Relaxed structures: I4/mmm Ba2PbO4(001) on Pm-3m BaSnO3(100)

1 cell of Ba2PbO4(001) on 1 of BaSnO3(100), with [100] along [010]; the film is strained by −4.3% and −4.3% in the plane and +3.6% along its normal. The learned potential PET-MAD placed the film on the substrate, for up to three pairs of terminations. DFT then relaxed up to 6 Å on each side of the interface, with the rest of the substrate held and the rest of the film rigid, and the same atoms of each slab alone.

The interface (11 Ba, 27 O, 3 Pb and 5 Sn atoms), relaxed in r2SCAN+rVV10:
46
Lattice="4.1233 0 0 0 4.1233 0 0 0 51.84" pbc="T T F"
O 2.059 2.06 6.602
Ba 0.001 4.122 6.726
Sn 2.061 2.059 8.641
O 0 2.06 8.662
O 2.062 4.122 8.662
O 2.061 2.062 10.712
Ba 4.121 4.12 10.741
O 2.062 0 12.775
O 0 2.062 12.775
Sn 2.062 2.062 12.775
Ba 0 0 14.836
O 2.062 2.062 14.836
O 2.062 0 16.898
O 0 2.062 16.898
Sn 2.062 2.062 16.898
Ba 0 0 18.96
O 2.062 2.062 18.96
O 2.063 0.001 21.017
O 0.001 2.063 21.017
Sn 2.062 2.063 21.018
Ba 0.001 0.002 23.077
O 2.063 2.064 23.076
O 2.064 0.003 25.134
O 0.002 2.064 25.134
Sn 2.064 2.064 25.137
Ba 0.002 0.003 27.195
O 2.064 2.065 27.186
O 2.067 0.004 29.361
O 0.003 2.065 29.361
Pb 2.065 2.065 29.397
Ba 0.004 0.003 31.385
O 2.065 2.066 31.597
O 0.003 0.004 33.996
Ba 2.067 2.066 34.19
Pb 0.004 0.004 36.218
O 2.065 0.003 36.219
O 0.008 2.066 36.217
Ba 2.066 2.066 38.246
O 0.003 0.004 38.44
O 2.064 2.072 40.845
Ba 4.122 0.002 41.03
O 2.057 0.005 43.073
O 0.001 2.06 43.079
Pb 2.063 2.067 43.056
Ba 0.003 0.004 45.091
O 2.062 2.069 45.238

The strained slab of I4/mmm Ba2PbO4(001) alone (6 Ba, 12 O and 3 Pb atoms), relaxed in r2SCAN+rVV10:
21
Lattice="4.1233 0 0 0 4.1233 0 0 0 32" pbc="T T F"
O 2.064 2.067 6.974
Ba 0.004 0.006 7.146
O 2.067 0.005 9.147
O 0.004 2.065 9.147
Pb 2.066 2.067 9.152
Ba 0.004 0.005 11.182
O 2.065 2.067 11.373
O 0.005 0.005 13.778
Ba 2.068 2.067 13.972
Pb 0.005 0.005 16
O 2.067 0.003 16.001
O 0.01 2.067 15.999
Ba 2.067 2.067 18.028
O 0.005 0.005 18.222
O 2.066 2.073 20.628
Ba 0 0.003 20.812
Pb 2.065 2.068 22.838
O 2.058 0.006 22.855
O 0.002 2.061 22.861
Ba 0.004 0.004 24.873
O 2.063 2.07 25.02

The interface (11 Ba, 27 O, 3 Pb and 5 Sn atoms), relaxed in r2SCAN+rVV10:
46
Lattice="4.1233 0 0 0 4.1233 0 0 0 53.76" pbc="T T F"
Sn 2.06 2.06 7.37
O 4.122 2.059 7.352
O 2.064 4.122 7.352
Ba 4.122 4.12 9.343
O 2.062 2.061 9.397
O 0.001 2.061 11.453
Sn 2.062 2.06 11.459
O 2.064 4.122 11.454
Ba 0 0 13.513
O 2.062 2.062 13.513
O 2.062 0 15.575
O 0 2.062 15.575
Sn 2.062 2.062 15.575
Ba 0 0 17.636
O 2.062 2.062 17.636
O 2.062 0 19.698
O 0 2.062 19.698
Sn 2.062 2.062 19.698
Ba 0 0 21.737
O 2.062 2.062 21.758
O 2.062 0.001 23.8
O 0 2.062 23.8
Sn 2.062 2.062 23.827
Ba 0 0.001 25.735
O 2.062 2.063 25.892
O 0.001 0.003 28.347
Ba 2.063 2.064 28.52
Pb 0.001 0.003 30.553
O 2.063 0.002 30.551
O 0.001 2.064 30.551
Ba 2.063 2.064 32.572
O 0.001 0.003 32.768
O 2.063 2.064 35.172
Ba 0.003 0.003 35.366
O 2.068 0.003 37.393
O 0.001 2.063 37.395
Pb 2.063 2.064 37.394
Ba 0.002 0.003 39.422
O 2.063 2.065 39.615
O 0 0.009 42.021
Ba 2.058 2.062 42.206
Pb 4.123 0.004 44.232
O 4.116 2.065 44.249
O 2.06 4.12 44.255
Ba 2.062 2.064 46.267
O 4.121 0.006 46.414
